Relaxed structures from a DFT study of F on O's site in a stack of amorphous SiO2 between Pt(111) electrodes

They can include metastable forms and reference structures, such as a clean host or a free molecule. Learned potentials proposed many of the starting structures, and made any amorphous part.

A periodic cell (FO75Pt75Si38), relaxed in r2SCAN:
189
Lattice="10.0476 0 0 0.3865 10.0402 0 0.9044 -0.2155 30.2441" pbc="T T T"
Pt 4.022 1.731 0.019
Pt 3.677 9.044 0.036
Pt 6.36 9.897 0.043
Pt 8.722 0.363 0.091
Pt 1.366 0.993 0.076
Pt 2.102 3.674 0.135
Pt 7.471 5.077 0.088
Pt 0.246 5.725 0.061
Pt 5.503 6.973 0.089
Pt 8.449 7.705 0.06
Pt 5.621 1.236 2.247
Pt 8.316 1.968 2.22
Pt 4.436 5.928 2.247
Pt 2.545 7.888 2.244
Pt 2.904 0.549 2.339
Pt 0.953 2.589 2.346
Pt 3.672 3.254 2.312
Pt 6.313 3.958 2.284
Pt 9.07 4.626 2.337
Pt 1.755 5.284 2.314
Pt 9.827 7.277 2.275
Pt 5.242 8.599 2.32
Pt 7.924 9.281 2.333
Pt 0.596 9.911 2.334
Pt 7.129 6.602 2.367
Pt 4.461 0.125 4.531
Pt 7.167 0.806 4.525
Pt 9.842 1.458 4.548
Pt 5.22 2.78 4.49
Pt 7.933 3.456 4.531
Pt 3.313 4.815 4.522
Pt 1.353 6.835 4.5
Pt 2.49 2.117 4.589
Pt 0.59 4.144 4.577
Pt 6.017 5.442 4.634
Pt 8.698 6.123 4.628
Pt 4.061 7.476 4.558
Pt 6.784 8.148 4.572
Pt 9.474 8.804 4.563
Pt 2.115 9.508 4.586
Pt 6.764 2.368 6.741
Pt 8.678 0.297 6.773
Pt 4.055 1.675 6.765
Pt 9.469 3.011 6.801
Pt 2.124 3.665 6.813
Pt 4.829 4.339 6.833
Pt 10.301 5.674 6.818
Pt 2.975 6.333 6.813
Pt 5.634 6.962 6.832
Pt 0.99 8.329 6.788
Pt 3.685 9.029 6.767
Pt 6.381 9.678 6.766
Pt 1.314 1.012 6.891
Pt 8.3 7.643 6.858
Pt 7.584 5.009 6.953
Pt 2.907 0.458 9.049
Pt 5.606 1.181 8.994
Pt 8.259 1.78 9.028
Pt 1.857 5.272 9.043
Pt 5.203 8.493 8.999
Pt 0.95 2.388 9.117
Pt 3.672 3.179 9.075
Pt 6.334 3.794 9.135
Pt 8.988 4.506 9.127
Pt 9.867 7.183 9.094
Pt 2.528 7.876 9.101
Pt 7.922 9.195 9.09
Pt 10.591 9.799 9.11
Pt 4.482 5.808 9.433
Pt 7.164 6.571 9.358
O 10.251 3.659 10.667
Si 5.887 6.202 11.232
F 4.908 -0.029 11.37
O 5.276 7.439 12.112
Si 10.091 3.402 12.248
O 6.535 5.17 12.318
Si 5.382 8.976 12.562
O 9.569 1.923 12.668
O 9.058 4.506 12.843
O 1.555 3.445 12.884
O 6.869 9.18 13.143
Si 7.592 4.766 13.482
O 4.129 9.406 13.461
O 1.3 0.447 13.948
O 3.873 4.592 13.961
Si 9.905 1.169 14.064
Si 2.247 4.259 14.068
O 7.136 3.395 14.223
O 1.335 5.57 14.206
O 8.717 0.101 14.32
Si 2.835 9.454 14.414
O 2.201 7.98 14.455
Si 7.555 9.708 14.503
O 7.646 5.961 14.58
O 6.276 0.942 14.931
Si 1.242 6.883 15.119
O 9.779 7.396 15.146
O 9.941 2.276 15.273
Si 6.593 2.445 15.42
O 2.499 3.527 15.545
O 7.473 8.47 15.548
Si 4.044 4.129 15.553
Si 8.27 7.06 15.596
O 5.198 3.089 15.916
O 3.378 9.866 15.865
O 4.163 5.414 16.52
O 7.709 2.253 16.581
O 1.722 6.538 16.623
Si 9.295 2.572 16.739
O 8.256 6.514 17.111
O 9.337 4.116 17.261
Si 3.143 6.35 17.368
Si 3.624 9.391 17.374
O 3.821 7.8 17.532
O 10.068 1.643 17.814
O 4.62 0.011 17.864
Si 8.308 5.171 17.987
O 6.794 4.564 18.055
O 2.332 9.877 18.212
O 5.739 2.226 18.665
Si 0.627 0.515 18.796
O 2.861 5.642 18.777
Si 5.161 0.807 19.138
Si 6.167 3.658 19.247
O 9.874 9.493 19.248
O 8.73 5.491 19.531
O 4.885 4.362 19.925
O 6.305 -0.025 19.967
O 3.891 1.065 20.138
Si 3.532 5.206 20.174
O 7.374 3.437 20.317
O 0.836 0.968 20.389
Si 9.58 0.042 20.797
Si 8.43 4.558 20.847
O 2.447 4.322 20.979
O 3.897 6.553 20.971
O 8.351 1.037 21.187
Si 6.874 0.426 21.445
O 9.858 4.013 21.357
O 4.557 9.009 21.64
Si 4.16 0.581 21.652
O 10.012 8.903 21.918
O 5.62 1.253 22.05
Si 1.22 4.401 22.035
O 7.654 5.236 22.084
Si 4.383 7.506 22.17
O 7.544 9.355 22.588
O 1.18 5.912 22.667
O 5.835 7.022 22.652
O 3.141 1.053 22.776
Si 8.916 8.685 23.128
Si 7.121 6.241 23.213
O 1.508 3.393 23.267
O 3.236 7.481 23.322
O 8.409 7.196 23.517
Si 2.079 6.505 23.894
Si 3.484 1.109 24.348
O 9.613 9.296 24.463
Si 2.335 3.67 24.635
O 2.791 5.229 24.618
O 6.61 5.528 24.591
O 3.637 2.684 24.724
O 4.726 0.148 24.817
O 1.143 7.271 24.959
O 2.173 0.533 25.087
O 5.111 7.518 25.483
Si 10.3 8.426 25.665
O 1.36 3.347 25.876
Si 5.884 6.141 25.913
Si 5.207 9.058 26.003
Si 2.132 0.069 26.638
O 9.094 7.905 26.582
O 4.901 5.119 26.684
O 6.657 9.145 26.744
O 1.195 9.206 26.724
O 6.995 6.534 27.012
O 3.918 9.337 26.969
Si 7.664 7.972 27.296
Si 1.685 2.967 27.418
O 2.013 1.368 27.579
O 3.101 3.716 27.75
Si 4.306 4.734 28.154
O 10.475 3.381 28.297
O 7.819 8.13 28.901
Pt 5.678 4.124 29.921
Pt 3.773 6.163 29.898
Pt 7.607 2.252 30.224
Pt 10.3 2.842 30.232
Pt 1.951 8.171 30.222

A periodic cell (O76Pt75Si38), relaxed in r2SCAN:
189
Lattice="10.0476 0 0 0.3865 10.0402 0 0.9044 -0.2155 30.2441" pbc="T T T"
Pt 6.741 2.427 0.021
Pt 9.437 3.044 0.036
Pt 1.08 8.367 0.025
Pt 1.42 0.968 0.13
Pt 4.072 1.693 0.065
Pt 7.502 5.054 0.134
Pt 0.271 5.714 0.097
Pt 8.454 7.708 0.093
Pt 3.721 9.003 0.083
Pt 6.415 9.847 0.088
Pt 8.787 0.359 0.157
Pt 2.153 3.65 0.176
Pt 5.533 6.933 0.169
Pt 5.66 1.193 2.293
Pt 8.361 1.949 2.282
Pt 6.351 3.915 2.32
Pt 9.849 7.246 2.304
Pt 2.578 7.847 2.292
Pt 2.949 0.512 2.39
Pt 0.994 2.55 2.398
Pt 3.712 3.215 2.357
Pt 9.101 4.598 2.389
Pt 1.779 5.243 2.359
Pt 4.462 5.882 2.352
Pt 7.155 6.569 2.429
Pt 5.273 8.561 2.387
Pt 7.962 9.253 2.396
Pt 0.637 9.877 2.394
Pt 5.258 2.762 4.546
Pt 1.386 6.797 4.543
Pt 4.501 0.1 4.595
Pt 7.201 0.773 4.578
Pt 9.891 1.412 4.623
Pt 2.533 2.077 4.639
Pt 7.954 3.426 4.595
Pt 0.615 4.101 4.623
Pt 3.335 4.776 4.584
Pt 4.095 7.441 4.645
Pt 9.505 8.763 4.616
Pt 2.161 9.467 4.632
Pt 6.045 5.43 4.707
Pt 8.73 6.096 4.672
Pt 6.804 8.109 4.653
Pt 8.72 0.268 6.829
Pt 4.097 1.649 6.833
Pt 6.788 2.331 6.811
Pt 9.5 2.982 6.847
Pt 1.02 8.297 6.832
Pt 3.723 8.999 6.841
Pt 6.414 9.658 6.838
Pt 2.162 3.638 6.853
Pt 4.867 4.334 6.891
Pt 10.321 5.641 6.857
Pt 2.995 6.303 6.881
Pt 8.327 7.615 6.917
Pt 1.376 0.972 6.967
Pt 7.595 4.994 6.999
Pt 5.645 6.987 6.991
Pt 2.891 0.447 9.129
Pt 5.68 1.189 9.077
Pt 8.321 1.77 9.091
Pt 3.711 3.167 9.122
Pt 1.876 5.248 9.096
Pt 2.531 7.848 9.143
Pt 5.264 8.476 9.137
Pt 7.979 9.174 9.141
Pt 0.981 2.381 9.157
Pt 6.372 3.786 9.199
Pt 9.013 4.494 9.163
Pt 9.886 7.152 9.15
Pt 10.611 9.768 9.176
Pt 7.193 6.526 9.446
Pt 4.494 5.781 9.488
O 10.34 3.686 10.674
O 5.011 9.608 10.855
Si 5.873 6.135 11.312
Si 10.115 3.369 12.242
O 6.507 5.024 12.316
O 5.319 7.324 12.269
Si 5.228 8.955 12.313
O 9.586 1.879 12.588
O 9.046 4.443 12.81
O 1.552 3.418 12.925
O 6.66 9.425 12.928
O 3.96 9.427 13.203
Si 7.587 4.666 13.473
O 1.178 0.367 13.984
Si 9.806 1.132 14.014
O 3.8 4.639 14.017
Si 2.191 4.245 14.131
O 8.559 0.121 14.189
O 7.136 3.297 14.21
O 1.218 5.511 14.289
Si 2.785 9.396 14.296
Si 7.387 9.726 14.337
O 2.17 7.908 14.372
O 7.662 5.869 14.548
O 6.163 0.913 14.973
Si 1.185 6.885 15.117
O 9.73 7.437 15.13
O 9.841 2.263 15.205
O 7.331 8.401 15.276
Si 6.538 2.408 15.43
Si 8.205 7.059 15.503
O 2.472 3.503 15.595
Si 4.002 4.15 15.596
O 3.465 9.765 15.706
O 5.181 3.13 15.919
O 7.657 2.232 16.592
O 4.103 5.421 16.58
O 1.685 6.609 16.631
Si 9.234 2.61 16.681
O 8.153 6.574 17.047
O 9.252 4.174 17.152
Si 3.635 9.417 17.259
Si 3.095 6.4 17.393
O 3.802 7.839 17.545
O 4.61 0.068 17.769
O 10.056 1.744 17.768
Si 8.243 5.223 17.921
O 1.938 -0.058 18.019
O 6.741 4.598 18.025
Si 0.636 0.574 18.681
O 5.715 2.251 18.656
O 2.799 5.726 18.818
Si 5.137 0.817 19.076
O 9.895 9.528 19.114
Si 6.132 3.69 19.223
O 8.693 5.526 19.468
O 6.286 -0.032 19.885
O 4.838 4.383 19.887
O 3.869 1.037 20.088
Si 3.505 5.241 20.182
O 0.852 0.984 20.285
O 7.343 3.49 20.295
Si 9.589 0.058 20.67
Si 8.402 4.615 20.808
O 2.432 4.346 20.993
O 3.92 6.556 21.006
O 8.353 1.048 21.055
Si 6.88 0.44 21.346
O 9.835 4.086 21.329
Si 4.168 0.597 21.61
O 4.575 9.026 21.636
O 10.021 8.919 21.791
O 5.636 1.276 21.964
Si 1.193 4.448 22.033
O 7.63 5.284 22.059
Si 4.397 7.533 22.187
O 7.568 9.384 22.5
O 3.164 1.092 22.74
O 1.18 5.963 22.657
O 5.839 7.061 22.704
Si 8.949 8.723 23.025
Si 7.149 6.29 23.218
O 1.456 3.444 23.281
O 3.24 7.529 23.329
O 8.453 7.241 23.448
Si 2.084 6.545 23.885
Si 3.474 1.146 24.319
O 9.673 9.354 24.338
Si 2.319 3.713 24.632
O 2.794 5.266 24.603
O 6.701 5.614 24.642
O 3.619 2.721 24.697
O 4.706 0.181 24.809
O 1.15 7.31 24.949
O 2.154 0.582 25.054
O 5.126 7.551 25.506
Si 10.285 8.487 25.581
O 1.377 3.414 25.907
Si 5.931 6.2 25.956
Si 5.185 9.1 26.007
O 9.023 7.969 26.417
Si 2.096 0.112 26.603
O 4.962 5.144 26.712
O 11.187 9.273 26.676
O 6.619 9.226 26.773
O 3.87 9.361 26.942
O 6.982 6.633 27.107
Si 7.682 8.08 27.285
Si 1.723 3.006 27.437
O 1.996 1.397 27.565
O 3.165 3.711 27.764
Si 4.362 4.735 28.175
O 10.551 3.444 28.363
O 8.036 8.328 28.835
Pt 3.813 6.136 29.946
Pt 5.717 4.101 29.955
